Relaxed point defects in Sr5Mo2N7 (P-1)

Each is one defect in a periodic cell, named by the atoms that it adds and removes. Nearby atoms may have rearranged, and its site needn't be the most stable one. Unless it was free, the lattice is the bulk crystal's, which may come from another functional.

One Sr vacancy (Mo8N28Sr19, charge -2), loosely relaxed in r2SCAN:
55
Lattice="-1.0329 5.2986 -8.3477 5.345 -3.9435 -8.3931 -6.5275 -9.2768 0.0222" pbc="T T T"
N 0.08 -4.823 -16.33
Sr 3.365 -1.1 -13.781
Mo 0.775 0.949 -13.273
N 1.508 -2.944 -13.201
N 0.135 -6.623 -12.921
Sr -2.125 -7.422 -11.962
N -3.531 -5.346 -12.043
N 1.955 0.438 -11.917
Mo 2.549 -3.58 -11.814
N 4.067 -2.514 -11.68
N -2.606 -2.455 -11.533
Sr -0.208 -1.74 -11.41
Sr 1.15 -6.369 -10.596
Sr 1.198 2.833 -10.563
N 1.616 -3.506 -10.179
N -4.998 -3.544 -10.136
N -1.171 -8.811 -9.901
Sr 2.906 -0.82 -9.855
Sr -3.512 -0.824 -9.787
N -1.031 0.431 -9.846
Sr -2.722 -4.26 -8.883
Sr 3.762 -4.271 -8.86
N -3.477 -6.911 -8.82
N -0.617 -5.83 -8.708
Mo -1.71 -7.315 -8.647
Mo -1.599 1.894 -8.57
N -0.538 3.4 -8.629
Mo -0.667 -9.767 -8.195
N -1.713 -11.289 -8.076
Mo -0.538 -0.562 -8.147
N -1.624 -2.038 -8.005
N 1.224 -0.985 -7.888
Sr -5.969 -3.588 -7.811
Sr 0.511 -3.628 -7.838
N -1.251 -8.36 -6.974
Sr 1.226 -7.267 -6.86
Sr -5.151 -7.053 -6.892
N -1.047 0.902 -6.892
N -3.767 -4.41 -6.569
N 2.709 -4.343 -6.558
Sr -3.335 -10.696 -6.131
Sr -3.541 -1.42 -6.071
Sr -2.056 -6.532 -5.399
N 0.31 -5.485 -5.061
N -6.167 -5.421 -5.021
Mo -4.618 -4.361 -4.901
Sr 0.031 -0.377 -4.857
N -4.117 -8.353 -4.841
N 1.102 -2.667 -4.568
N -2.207 -1.362 -3.817
Sr -1.096 -3.669 -3.577
N -3.459 -4.906 -3.516
Mo -3.011 -8.909 -3.405
Sr -5.539 -6.794 -2.917
N -2.34 -3.009 -0.391

One Sr vacancy (Mo8N28Sr19, charge -1, atomic moments summing to 0.8 μB), loosely relaxed in r2SCAN:
55
Lattice="-1.0329 5.2986 -8.3477 5.345 -3.9435 -8.3931 -6.5275 -9.2768 0.0222" pbc="T T T"
N 0.068 -4.855 -16.317
Sr 3.366 -1.108 -13.781
Mo 0.775 0.946 -13.275
N 1.514 -2.943 -13.2
N 0.128 -6.629 -12.928
Sr -2.159 -7.413 -12.045
N -3.533 -5.347 -12.047
N 1.96 0.447 -11.918
Mo 2.55 -3.575 -11.807
N 4.071 -2.511 -11.667
N -2.612 -2.449 -11.536
Sr -0.209 -1.75 -11.41
Sr 1.187 -6.351 -10.617
Sr 1.184 2.837 -10.574
N 1.618 -3.5 -10.174
N -5.002 -3.53 -10.143
Sr 2.884 -0.825 -9.869
N -1.17 -8.798 -9.821
Sr -3.497 -0.817 -9.787
N -1.028 0.434 -9.844
Sr 3.762 -4.292 -8.864
Sr -2.724 -4.233 -8.894
N -3.459 -6.883 -8.838
Mo -1.713 -7.293 -8.655
N -0.639 -5.817 -8.745
Mo -1.597 1.889 -8.563
N -0.53 3.389 -8.627
Mo -0.659 -9.795 -8.156
N -1.688 -11.302 -8.052
Mo -0.539 -0.562 -8.148
N -1.631 -2.032 -8.004
N 1.226 -0.983 -7.899
Sr -5.962 -3.626 -7.81
Sr 0.507 -3.615 -7.837
N -1.248 -8.322 -7.035
Sr -5.163 -7.064 -6.889
N -1.048 0.895 -6.888
Sr 1.263 -7.248 -6.849
N -3.766 -4.446 -6.569
N 2.715 -4.328 -6.556
Sr -3.401 -10.73 -6.114
Sr -3.519 -1.427 -6.059
Sr -2.061 -6.498 -5.348
N 0.312 -5.491 -5.07
N -6.167 -5.429 -5.004
Mo -4.619 -4.366 -4.902
Sr 0.025 -0.381 -4.857
N -4.114 -8.345 -4.84
N 1.105 -2.67 -4.572
N -2.204 -1.356 -3.811
Sr -1.088 -3.66 -3.566
N -3.465 -4.91 -3.513
Mo -3.012 -8.91 -3.409
Sr -5.532 -6.823 -2.939
N -2.34 -3.012 -0.385

One Mo vacancy (Mo7N28Sr20, charge +2), loosely relaxed in r2SCAN:
55
Lattice="-1.0329 5.2986 -8.3477 5.345 -3.9435 -8.3931 -6.5275 -9.2768 0.0222" pbc="T T T"
Sr 3.363 -1.16 -13.762
Mo 0.803 1.049 -13.293
N 1.328 -3.071 -13.231
N 0.063 -6.589 -13.062
Sr -1.016 -4.319 -13.033
Sr -2.272 -7.546 -12.16
N -3.323 -5.221 -11.958
N 1.921 0.431 -11.924
Mo 2.431 -3.639 -11.807
N -2.44 -2.421 -11.828
N 3.921 -2.517 -11.556
Sr -0.071 -1.447 -11.344
Sr 1.085 -6.514 -10.556
Sr 1.258 2.744 -10.526
N -1.033 -8.429 -10.167
N 1.444 -3.739 -10.227
N -4.756 -3.139 -10.05
Sr -3.341 -0.853 -9.957
Sr 2.91 -0.71 -9.81
N -0.983 0.468 -9.819
Sr -2.694 -4.469 -8.858
Sr 3.746 -4.252 -8.926
N -3.34 -7.262 -8.758
N -0.51 3.438 -8.657
Mo -1.556 -7.655 -8.645
Mo -1.562 1.914 -8.557
N -0.638 -6.087 -8.351
N -1.58 -10.976 -8.105
N -1.652 -2.049 -8.089
Mo -0.538 -0.571 -8.14
Sr 0.465 -3.644 -7.859
N 1.207 -1.054 -7.927
Sr -6.003 -3.551 -7.798
N -0.762 -10.285 -7.363
N -0.83 -8.968 -7.177
Sr -5.148 -7.068 -6.875
Sr 1.379 -6.985 -6.887
N -1.059 0.879 -6.87
N -3.824 -4.514 -6.617
N 2.765 -4.239 -6.579
Sr -3.469 -10.663 -6.127
Sr -3.257 -1.541 -6.092
Sr -2.036 -6.334 -5.512
N 0.325 -5.34 -5.104
N -6.157 -5.469 -4.989
Mo -4.645 -4.373 -4.943
N -4.072 -8.343 -4.817
Sr 0.022 -0.304 -4.762
N 1.21 -2.562 -4.509
N -2.224 -1.357 -3.853
N -3.434 -4.882 -3.599
Sr -1.046 -3.566 -3.525
Mo -2.933 -8.786 -3.404
Sr -5.596 -6.711 -2.812
N -2.307 -3.045 -0.447

One Mo vacancy (Mo7N28Sr20, charge -2), loosely relaxed in r2SCAN:
55
Lattice="-1.0329 5.2986 -8.3477 5.345 -3.9435 -8.3931 -6.5275 -9.2768 0.0222" pbc="T T T"
Sr 3.268 -0.847 -13.638
N 1.307 -2.843 -13.266
Sr -1.072 -4.109 -12.97
N 0.022 -6.463 -12.918
N -3.368 -5.322 -12.098
Mo 2.453 -3.533 -11.903
Sr 0.191 -0.749 -11.941
Sr -2.118 -7.481 -11.675
N -2.595 -2.49 -11.694
N 4.021 -2.538 -11.7
N 2.352 0.458 -11.633
Sr 1.238 2.571 -10.714
Sr 1.183 -6.264 -10.627
N 1.598 -3.619 -10.279
N -4.894 -3.463 -10.126
Sr -3.473 -0.845 -9.893
N -0.85 0.443 -9.806
N -1.193 -8.873 -9.674
Sr 2.962 -0.967 -9.727
Sr -2.663 -4.298 -8.889
Sr 3.693 -4.33 -8.938
N -0.572 -5.9 -8.765
N -0.514 3.329 -8.693
N -3.371 -6.875 -8.622
Mo -1.552 1.847 -8.625
Mo -1.626 -7.349 -8.471
Mo -0.464 -0.681 -8.18
Mo -0.621 -9.859 -8.057
N -1.618 -2.07 -8.051
N -1.677 -11.357 -7.961
N -5.241 -1.043 -7.989
Sr -5.984 -3.677 -7.892
N 1.207 -1.132 -7.709
Sr 0.42 -3.761 -7.143
Sr 1.397 -6.93 -7.005
N -1.057 0.781 -7.024
N -1.037 -8.365 -6.835
Sr -5.203 -7.07 -6.837
N 2.763 -4.775 -6.799
N -3.825 -4.281 -6.555
Sr -3.426 -1.46 -6.22
Sr 3.052 -2.252 -5.912
Sr -2.244 -6.445 -5.396
N -0.24 -5.244 -5.338
N -6.19 -5.357 -5.026
Mo -4.711 -4.239 -4.909
N -4.226 -8.281 -4.752
Sr 0.04 -0.399 -4.816
N 0.89 -2.601 -4.53
N -2.328 -1.3 -3.969
Sr -1.203 -3.559 -3.689
N -3.62 -4.853 -3.518
Mo -3.039 -8.906 -3.441
Sr -5.576 -6.781 -2.943
N -2.238 -3.162 -0.744

One Mo vacancy (Mo7N28Sr20, charge -4), loosely relaxed in r2SCAN:
55
Lattice="-1.0329 5.2986 -8.3477 5.345 -3.9435 -8.3931 -6.5275 -9.2768 0.0222" pbc="T T T"
Sr 3.27 -1.154 -13.764
Sr -1.23 -4.401 -13.72
Mo 0.684 0.943 -13.207
N 1.364 -3.017 -13.14
N -0.04 -6.57 -13.035
N -3.414 -5.286 -12.183
Sr -2.33 -7.56 -12.058
N 1.859 0.369 -11.869
Mo 2.51 -3.597 -11.773
N -2.488 -2.493 -11.747
N 4.016 -2.489 -11.687
Sr -0.119 -1.599 -11.314
Sr 1.029 -6.388 -10.627
Sr 1.247 2.825 -10.529
N 1.607 -3.578 -10.152
N -4.898 -3.408 -10.178
N -1.23 -8.508 -10.065
N -0.981 0.364 -9.786
Sr -3.505 -0.828 -9.7
Sr 3.211 -0.899 -9.606
N -3.453 -6.895 -8.797
N -0.659 -5.79 -8.809
Sr -2.805 -4.343 -8.837
Sr 3.811 -4.337 -8.797
N -0.475 3.28 -8.65
Mo -1.646 -7.385 -8.648
Mo -1.56 1.817 -8.553
N -1.538 -2.164 -8.053
Mo -0.505 -0.641 -8.106
N -1.924 -11.498 -7.98
Sr 0.517 -3.76 -7.888
N 1.243 -1.031 -7.909
Sr -5.997 -2.952 -7.809
N -4.849 -0.76 -7.661
Sr 1.367 -7.601 -7.189
N -1.233 -8.08 -6.998
Sr -5.155 -6.948 -6.899
N -1.113 0.793 -6.826
N -3.839 -4.508 -6.524
N 2.602 -4.441 -6.498
Sr 3.062 -1.62 -6.226
Sr -3.218 -1.515 -6.107
Sr -2.076 -6.356 -5.414
N -6.222 -5.474 -4.936
N 0.163 -5.361 -4.895
Mo -4.735 -4.353 -4.904
N -4.127 -8.268 -4.838
Sr 0.077 -0.294 -4.754
N 1.112 -2.62 -4.47
N -2.166 -1.351 -3.746
Mo -2.978 -8.848 -3.484
N -3.579 -4.824 -3.498
Sr -1.127 -3.615 -3.413
Sr -5.579 -6.665 -2.698
N -2.268 -3.095 -0.625

One Mo vacancy (Mo7N28Sr20, charge -6), loosely relaxed in r2SCAN:
55
Lattice="-1.0329 5.2986 -8.3477 5.345 -3.9435 -8.3931 -6.5275 -9.2768 0.0222" pbc="T T T"
Sr 3.166 -0.799 -13.672
N 1.286 -2.891 -13.3
Sr -1.097 -4.139 -13.101
N 0.017 -6.476 -12.9
N -3.331 -5.336 -12.125
Mo 2.454 -3.557 -11.937
Sr 0.09 -0.954 -11.779
Sr -2.157 -7.554 -11.698
N -2.536 -2.533 -11.697
N 4.013 -2.543 -11.714
N 2.353 0.382 -11.575
Sr 1.179 2.484 -10.788
Sr 1.204 -6.295 -10.623
N 1.59 -3.649 -10.33
N -4.808 -3.457 -10.095
Sr -3.43 -0.855 -9.904
N -0.899 0.487 -9.93
N -1.199 -8.921 -9.752
Sr 2.933 -1.019 -9.736
Sr 3.68 -4.359 -8.913
N -0.564 -5.966 -8.803
Sr -2.55 -4.299 -8.841
N -0.475 3.308 -8.672
N -3.381 -6.857 -8.552
Mo -1.565 1.817 -8.638
Mo -1.641 -7.409 -8.52
Mo -0.486 -0.616 -8.2
Mo -0.594 -9.895 -8.103
N -1.641 -2.038 -8.075
N -1.634 -11.404 -7.989
N -5.203 -1.078 -8.025
Sr -5.957 -3.727 -7.921
N 1.242 -0.89 -7.693
Sr 1.309 -6.762 -6.953
N -1.176 0.84 -6.956
N -1.056 -8.373 -6.863
Sr -5.248 -7.163 -6.887
N 2.757 -4.6 -6.808
Sr 0.485 -3.651 -6.692
N -3.799 -4.218 -6.55
Sr -3.382 -1.42 -6.269
Sr 3.041 -2.099 -5.961
Sr -2.264 -6.463 -5.464
N -0.232 -5.415 -5.228
N -6.197 -5.359 -5.058
Mo -4.709 -4.236 -4.915
Sr 0.016 -0.287 -4.879
N -4.19 -8.268 -4.721
N 0.909 -2.415 -4.511
N -2.335 -1.328 -3.992
Sr -1.058 -3.566 -3.651
N -3.635 -4.87 -3.525
Mo -2.999 -8.925 -3.425
Sr -5.578 -6.779 -2.942
N -2.295 -3.174 -0.677

One Mo vacancy (Mo7N28Sr20, charge +1, atomic moments summing to 0.6 μB), loosely relaxed in r2SCAN:
55
Lattice="-1.0329 5.2986 -8.3477 5.345 -3.9435 -8.3931 -6.5275 -9.2768 0.0222" pbc="T T T"
Sr 3.369 -1.15 -13.769
Mo 0.799 1.038 -13.29
Sr -1.076 -4.344 -13.156
N 1.316 -3.083 -13.234
N 0.08 -6.589 -13.06
Sr -2.266 -7.539 -12.137
N -3.333 -5.224 -11.943
N 1.924 0.428 -11.921
Mo 2.438 -3.639 -11.816
N -2.44 -2.425 -11.826
N 3.924 -2.515 -11.605
Sr -0.061 -1.473 -11.344
Sr 1.087 -6.496 -10.562
Sr 1.259 2.724 -10.52
N -1.005 -8.403 -10.19
N 1.484 -3.72 -10.214
N -4.747 -3.123 -10.041
Sr -3.331 -0.86 -9.955
Sr 2.948 -0.711 -9.775
N -0.972 0.478 -9.825
Sr -2.708 -4.515 -8.86
Sr 3.784 -4.181 -8.904
N -3.345 -7.245 -8.783
Mo -1.528 -7.654 -8.647
Mo -1.56 1.93 -8.562
N -0.503 3.449 -8.645
N -0.611 -6.066 -8.357
N -1.635 -11.063 -8.15
N -1.642 -2.045 -8.091
Mo -0.531 -0.562 -8.142
Sr 0.473 -3.64 -7.862
N 1.211 -1.032 -7.904
Sr -6.016 -3.474 -7.776
N -0.853 -10.321 -7.269
N -0.971 -8.93 -7.209
Sr -5.136 -7.06 -6.884
Sr 1.373 -6.984 -6.898
N -1.062 0.884 -6.875
N -3.815 -4.529 -6.6
N 2.744 -4.275 -6.579
Sr -3.392 -10.675 -6.153
Sr -3.248 -1.548 -6.083
Sr -2.034 -6.356 -5.521
N 0.317 -5.353 -5.086
N -6.156 -5.47 -4.973
Mo -4.642 -4.382 -4.93
N -4.08 -8.342 -4.804
Sr 0.045 -0.308 -4.78
N 1.204 -2.573 -4.506
N -2.209 -1.357 -3.862
N -3.427 -4.886 -3.587
Sr -1.047 -3.568 -3.526
Mo -2.938 -8.786 -3.396
Sr -5.613 -6.713 -2.762
N -2.306 -3.043 -0.453

One Mo vacancy (Mo7N28Sr20, charge -3, atomic moments summing to 0.7 μB), loosely relaxed in r2SCAN:
55
Lattice="-1.0329 5.2986 -8.3477 5.345 -3.9435 -8.3931 -6.5275 -9.2768 0.0222" pbc="T T T"
Sr 3.272 -1.152 -13.783
Sr -1.14 -4.38 -13.573
Mo 0.733 1.005 -13.246
N 1.316 -3.036 -13.142
N -0.028 -6.593 -13.006
N -3.38 -5.267 -12.174
Sr -2.321 -7.551 -12.075
N 1.862 0.397 -11.879
Mo 2.473 -3.607 -11.775
N -2.468 -2.47 -11.78
N 3.969 -2.489 -11.693
Sr -0.131 -1.548 -11.34
Sr 1.032 -6.417 -10.601
Sr 1.239 2.858 -10.521
N -1.316 -8.579 -10.056
N 1.589 -3.588 -10.139
N -4.84 -3.404 -10.142
Sr 3.029 -0.828 -9.752
N -0.993 0.398 -9.798
Sr -3.509 -0.862 -9.699
N -3.475 -6.939 -8.789
Sr -2.75 -4.409 -8.83
Sr 3.813 -4.316 -8.835
N -0.631 -5.915 -8.693
Mo -1.689 -7.482 -8.612
Mo -1.571 1.849 -8.55
N -0.492 3.322 -8.633
N -1.887 -11.451 -8.115
N -1.541 -2.156 -8.069
Mo -0.515 -0.629 -8.121
Sr 0.505 -3.758 -7.859
N 1.237 -1.016 -7.907
Sr -5.907 -3.039 -7.785
N -4.887 -0.833 -7.662
Sr 1.321 -7.63 -7.203
N -1.328 -8.249 -6.972
Sr -5.157 -6.963 -6.882
N -1.115 0.807 -6.844
N -3.829 -4.513 -6.516
N 2.705 -4.284 -6.514
Sr -3.444 -10.737 -6.196
Sr -3.208 -1.524 -6.109
Sr -2.055 -6.359 -5.456
N 0.232 -5.336 -5.013
N -6.211 -5.483 -4.924
Mo -4.716 -4.371 -4.881
N -4.126 -8.301 -4.82
Sr 0.052 -0.287 -4.754
N 1.139 -2.584 -4.479
N -2.184 -1.353 -3.737
Mo -2.954 -8.838 -3.467
N -3.561 -4.845 -3.477
Sr -1.117 -3.62 -3.449
Sr -5.601 -6.691 -2.667
N -2.278 -3.008 -0.565

One Mo vacancy (Mo7N28Sr20, charge -5, atomic moments summing to 0.7 μB), loosely relaxed in r2SCAN:
55
Lattice="-1.0329 5.2986 -8.3477 5.345 -3.9435 -8.3931 -6.5275 -9.2768 0.0222" pbc="T T T"
Sr 3.182 -0.799 -13.694
N 1.292 -2.876 -13.282
Sr -1.082 -4.158 -13.092
N 0.023 -6.486 -12.89
N -3.351 -5.338 -12.119
Mo 2.457 -3.543 -11.917
Sr -2.154 -7.559 -11.696
N -2.545 -2.525 -11.718
N 4.027 -2.546 -11.726
Sr 0.135 -0.937 -11.745
N 2.341 0.383 -11.577
Sr 1.188 2.464 -10.76
Sr 1.184 -6.278 -10.605
N 1.595 -3.606 -10.304
N -4.826 -3.456 -10.11
Sr -3.445 -0.857 -9.891
N -0.901 0.494 -9.92
N -1.183 -8.897 -9.729
Sr 2.951 -1.011 -9.721
Sr 3.711 -4.361 -8.929
Sr -2.584 -4.294 -8.859
N -0.559 -5.919 -8.76
N -0.468 3.306 -8.684
N -3.382 -6.854 -8.564
Mo -1.56 1.819 -8.628
Mo -1.631 -7.377 -8.501
Mo -0.488 -0.622 -8.195
Mo -0.589 -9.873 -8.077
N -1.642 -2.041 -8.076
N -1.638 -11.38 -7.953
N -5.203 -1.069 -8.01
Sr -5.964 -3.717 -7.909
N 1.231 -0.941 -7.687
Sr 1.372 -6.803 -6.983
Sr -5.244 -7.163 -6.88
N 2.696 -4.625 -6.862
Sr 0.437 -3.65 -6.949
N -1.167 0.839 -6.945
N -1.034 -8.341 -6.84
N -3.789 -4.226 -6.546
Sr -3.383 -1.412 -6.251
Sr 3.061 -2.159 -5.959
Sr -2.23 -6.452 -5.445
N -0.216 -5.317 -5.221
N -6.184 -5.364 -5.06
Mo -4.699 -4.242 -4.913
Sr 0.002 -0.348 -4.881
N -4.194 -8.282 -4.74
N 0.847 -2.54 -4.575
N -2.342 -1.318 -3.965
Sr -1.147 -3.556 -3.603
N -3.617 -4.88 -3.528
Mo -3.007 -8.923 -3.434
Sr -5.575 -6.78 -2.932
N -2.284 -3.177 -0.688

One N vacancy (Mo8N27Sr20, charge +1), loosely relaxed in r2SCAN:
55
Lattice="-1.0329 5.2986 -8.3477 5.345 -3.9435 -8.3931 -6.5275 -9.2768 0.0222" pbc="T T T"
N 0.122 -4.925 -16.238
Sr 3.411 -1.022 -13.843
Mo 0.755 0.961 -13.261
Sr -1.172 -4.343 -13.177
N 0.021 -6.58 -12.918
N -3.351 -5.314 -12.174
Sr -2.21 -7.574 -11.877
N 1.918 0.414 -11.899
Mo 2.541 -3.616 -11.748
N -2.499 -2.522 -11.668
N 3.955 -2.465 -11.729
Sr -0.19 -1.459 -11.237
Sr 1.131 -6.418 -10.59
Sr 1.206 2.841 -10.554
N -4.9 -3.562 -10.155
N 1.567 -3.559 -10.199
N -1.105 -8.809 -9.834
Sr -3.539 -0.851 -9.789
Sr 2.931 -0.803 -9.809
N -1.061 0.469 -9.828
Sr -2.697 -4.328 -8.888
N -3.419 -6.967 -8.814
Sr 3.752 -4.28 -8.839
Mo -1.657 -7.369 -8.57
N -0.564 -5.884 -8.642
Mo -1.614 1.908 -8.563
N -0.529 3.389 -8.63
Mo -0.61 -9.818 -8.14
N -1.625 -2.054 -8.089
Mo -0.564 -0.551 -8.145
N -1.694 -11.298 -8.046
N 1.198 -0.953 -7.905
Sr -5.962 -3.637 -7.829
Sr 0.475 -3.594 -7.841
Sr 1.271 -7.005 -6.992
N -1.157 -8.366 -6.88
Sr -5.143 -7.09 -6.907
N -1.142 0.891 -6.878
N 2.662 -4.395 -6.56
N -3.765 -4.362 -6.535
Sr -3.442 -10.774 -6.161
Sr -3.338 -1.635 -6.2
Sr -2.081 -6.43 -5.411
N 0.301 -5.473 -5.027
N -6.165 -5.438 -5.015
Mo -4.665 -4.332 -4.893
Sr 0.019 -0.343 -4.868
N -4.124 -8.351 -4.825
N 1.117 -2.64 -4.559
N -2.256 -1.335 -3.857
N -3.516 -4.891 -3.519
Sr -1.115 -3.625 -3.548
Mo -2.98 -8.911 -3.449
Sr -5.539 -6.818 -2.915
N -2.339 -2.96 -0.452

One N vacancy (Mo8N27Sr20, charge -1), loosely relaxed in r2SCAN:
55
Lattice="-1.0329 5.2986 -8.3477 5.345 -3.9435 -8.3931 -6.5275 -9.2768 0.0222" pbc="T T T"
N 0.086 -4.953 -16.239
Sr 3.37 -1.109 -13.812
Sr -1.105 -4.303 -13.213
N 1.26 -3.001 -13.168
Mo 0.724 0.941 -13.217
N 0.02 -6.556 -12.899
N -3.339 -5.308 -12.173
Sr -2.209 -7.577 -11.897
N 1.907 0.433 -11.851
Mo 2.436 -3.565 -11.817
N -2.502 -2.51 -11.702
N 3.951 -2.48 -11.697
Sr -0.194 -1.572 -11.184
Sr 1.13 -6.412 -10.58
Sr 1.239 2.852 -10.554
N -4.907 -3.551 -10.176
N 1.563 -3.527 -10.16
N -1.093 -8.803 -9.845
Sr -3.584 -0.774 -9.759
Sr 2.92 -0.837 -9.799
Sr -2.695 -4.282 -8.924
Sr 3.726 -4.344 -8.853
N -3.392 -6.928 -8.809
N -0.486 3.374 -8.677
Mo -1.641 -7.351 -8.575
N -0.563 -5.858 -8.638
N -1.632 -1.991 -8.468
Mo -1.607 1.923 -8.504
N -1.706 -11.329 -8.051
Mo -0.632 -9.834 -8.15
Mo -0.488 -0.62 -7.97
N 1.313 -0.92 -7.854
Sr -5.96 -3.656 -7.85
Sr 0.464 -3.58 -7.827
Sr 1.368 -7.061 -6.961
N -1.169 -8.373 -6.893
Sr -5.159 -7.149 -6.936
N -1.032 0.915 -6.829
N 2.589 -4.471 -6.559
N -3.728 -4.266 -6.557
Sr -3.287 -1.472 -6.201
Sr -3.454 -10.788 -6.143
Sr -2.083 -6.417 -5.418
N -6.159 -5.396 -5.055
N 0.23 -5.428 -4.897
Mo -4.656 -4.293 -4.928
N -4.11 -8.333 -4.834
Sr -0.002 -0.334 -4.799
N 1.14 -2.649 -4.525
N -2.276 -1.322 -3.808
N -3.523 -4.885 -3.564
Sr -1.173 -3.539 -3.577
Mo -2.97 -8.901 -3.463
Sr -5.559 -6.803 -2.957
N -2.353 -3.241 -0.629

One N vacancy (Mo8N27Sr20, charge -3), loosely relaxed in r2SCAN:
55
Lattice="-1.0329 5.2986 -8.3477 5.345 -3.9435 -8.3931 -6.5275 -9.2768 0.0222" pbc="T T T"
N 0.101 -4.957 -16.234
Sr 3.375 -1.093 -13.812
Sr -1.11 -4.313 -13.231
N 1.292 -2.995 -13.2
Mo 0.708 0.953 -13.198
N -0.007 -6.559 -12.925
N -3.342 -5.318 -12.193
Sr -2.212 -7.579 -11.9
Mo 2.449 -3.565 -11.834
N 1.902 0.425 -11.844
N -2.499 -2.527 -11.723
N 3.968 -2.487 -11.698
Sr -0.2 -1.582 -11.193
Sr 1.131 -6.409 -10.594
Sr 1.2 2.836 -10.497
N -4.901 -3.568 -10.178
N 1.553 -3.525 -10.189
N -1.111 -8.805 -9.848
Sr 2.902 -0.807 -9.785
Sr -3.55 -0.726 -9.734
Sr -2.7 -4.282 -8.912
Sr 3.724 -4.329 -8.855
N -3.401 -6.908 -8.804
N -0.559 -5.839 -8.684
Mo -1.634 -7.349 -8.59
N -0.514 3.445 -8.595
Mo -1.583 1.923 -8.472
N -1.624 -2.011 -8.429
N -1.701 -11.333 -8.059
Mo -0.626 -9.823 -8.144
Mo -0.479 -0.583 -7.996
Sr 0.445 -3.582 -7.867
Sr -5.961 -3.631 -7.85
N 1.32 -0.982 -7.827
Sr 1.381 -7.062 -7.003
N -1.14 -8.339 -6.9
Sr -5.161 -7.123 -6.948
N -1.028 0.911 -6.806
N -3.762 -4.323 -6.562
N 2.591 -4.398 -6.535
Sr -3.258 -1.472 -6.216
Sr -3.456 -10.862 -6.148
Sr -2.083 -6.412 -5.411
N -6.175 -5.422 -5.01
N 0.225 -5.434 -4.905
Mo -4.667 -4.313 -4.924
N -4.113 -8.324 -4.835
Sr 0.007 -0.344 -4.82
N 1.125 -2.641 -4.471
N -2.273 -1.331 -3.823
N -3.517 -4.894 -3.573
Mo -2.974 -8.914 -3.474
Sr -1.179 -3.553 -3.492
Sr -5.555 -6.803 -2.939
N -2.336 -3.277 -0.738

One N vacancy (Mo8N27Sr20, charge -2, atomic moments summing to 0.6 μB), loosely relaxed in r2SCAN:
55
Lattice="-1.0329 5.2986 -8.3477 5.345 -3.9435 -8.3931 -6.5275 -9.2768 0.0222" pbc="T T T"
N 0.088 -4.949 -16.239
Sr 3.373 -1.103 -13.808
Sr -1.106 -4.308 -13.224
N 1.275 -3.003 -13.188
Mo 0.713 0.949 -13.207
N 0.003 -6.559 -12.917
N -3.34 -5.315 -12.19
Sr -2.215 -7.579 -11.901
Mo 2.442 -3.567 -11.829
N 1.903 0.427 -11.849
N -2.495 -2.523 -11.709
N 3.96 -2.488 -11.691
Sr -0.193 -1.574 -11.192
Sr 1.134 -6.411 -10.594
Sr 1.211 2.851 -10.514
N -4.907 -3.573 -10.181
N 1.553 -3.528 -10.18
N -1.105 -8.799 -9.849
Sr 2.904 -0.822 -9.793
Sr -3.559 -0.732 -9.737
Sr -2.703 -4.273 -8.916
Sr 3.727 -4.332 -8.855
N -3.392 -6.917 -8.804
N -0.556 -5.847 -8.665
Mo -1.634 -7.346 -8.581
N -0.509 3.42 -8.621
Mo -1.589 1.915 -8.487
N -1.631 -2.005 -8.417
Mo -0.634 -9.825 -8.152
N -1.704 -11.327 -8.051
Mo -0.484 -0.587 -7.996
Sr -5.958 -3.646 -7.851
Sr 0.454 -3.576 -7.85
N 1.313 -0.955 -7.844
Sr 1.396 -7.065 -6.992
N -1.146 -8.35 -6.897
Sr -5.162 -7.135 -6.941
N -1.031 0.913 -6.811
N -3.752 -4.311 -6.56
N 2.594 -4.415 -6.544
Sr -3.272 -1.473 -6.211
Sr -3.464 -10.828 -6.148
Sr -2.083 -6.415 -5.409
N -6.169 -5.413 -5.026
N 0.229 -5.433 -4.907
Mo -4.665 -4.307 -4.926
N -4.113 -8.329 -4.829
Sr 0.002 -0.34 -4.812
N 1.128 -2.646 -4.487
N -2.275 -1.327 -3.821
N -3.519 -4.892 -3.574
Mo -2.968 -8.91 -3.469
Sr -1.173 -3.541 -3.504
Sr -5.554 -6.804 -2.947
N -2.335 -3.294 -0.732

One interstitial Sr atom (Mo8N28Sr21, charge +2), loosely relaxed in r2SCAN:
57
Lattice="-1.0329 5.2986 -8.3477 5.345 -3.9435 -8.3931 -6.5275 -9.2768 0.0222" pbc="T T T"
Sr -2.646 -7.409 -14.148
Sr 3.239 -1.31 -13.724
N 1.285 -3.063 -13.213
Sr -1.062 -4.282 -13.068
N -0.14 -6.628 -12.883
N -3.352 -5.406 -12.396
N 2.021 0.539 -11.984
Mo 2.354 -3.703 -11.822
N -2.527 -2.588 -11.68
N 3.889 -2.623 -11.604
Sr -2.168 -7.473 -11.34
Sr -0.17 -1.517 -11.285
Sr 1.143 2.792 -10.56
Sr 1.138 -6.501 -10.517
N -4.863 -3.774 -10.251
N 1.395 -3.734 -10.24
Sr 2.928 -0.865 -9.896
Sr -3.525 -0.926 -9.826
N -1.157 0.419 -9.832
N -1.156 -8.952 -9.669
Sr 3.686 -4.326 -9.013
N -3.453 -7.053 -8.786
N 2.975 -6.919 -8.753
Sr -2.692 -4.375 -8.833
N -0.64 -5.984 -8.593
N -0.572 3.371 -8.648
Mo -1.649 1.88 -8.541
Mo -1.703 -7.466 -8.426
N 1.133 -1.08 -8.155
Mo -0.621 -0.603 -8.176
Sr -5.836 -3.719 -8.089
N -1.7 -2.087 -8.061
Mo -0.63 -9.94 -8.043
N -1.675 -11.47 -7.929
Sr 0.44 -3.665 -7.895
N -5.249 -1.112 -7.94
Sr 1.248 -7.099 -6.894
Sr -5.254 -7.026 -6.878
N -1.082 0.85 -6.876
N -1.172 -8.501 -6.766
N 2.651 -4.217 -6.602
N -3.9 -4.447 -6.512
Sr 2.811 -1.22 -6.321
Sr -3.421 -1.582 -6.172
Sr -2.127 -6.446 -5.375
N -6.357 -5.416 -4.979
N 0.31 -5.432 -5.041
Mo -4.794 -4.367 -4.868
Mo 1.772 -4.274 -4.945
N -4.162 -8.359 -4.836
Sr -0.114 -0.387 -4.765
N 1.058 -2.618 -4.538
N -2.34 -1.45 -3.823
Sr -1.152 -3.673 -3.568
Mo -2.966 -9.014 -3.539
N -3.65 -4.945 -3.505
Sr -5.589 -6.873 -2.92
